Relaxed structures from a DFT study of the gas-phase insertion MoF6 + SiCl2 → Mo(SiCl2F)F5

They can include metastable forms and fragments. Learned potentials proposed many of the starting structures.

A free molecule (2 Cl, 6 F, 1 Mo and 1 Si atoms, singlet), relaxed in ωB97X-D3(BJ):
10
pbc="F F F"
Mo 0.178 1.09 0.072
F -0.438 2.311 -1.146
F 1.269 0.461 -1.266
F 0.23 0.538 1.841
F -1.638 0.872 0.355
F 1.63 2.055 0.634
F 1.261 -2.06 0.068
Si -0.174 -1.41 -0.055
Cl -1.359 -2.146 1.38
Cl -0.957 -1.71 -1.883
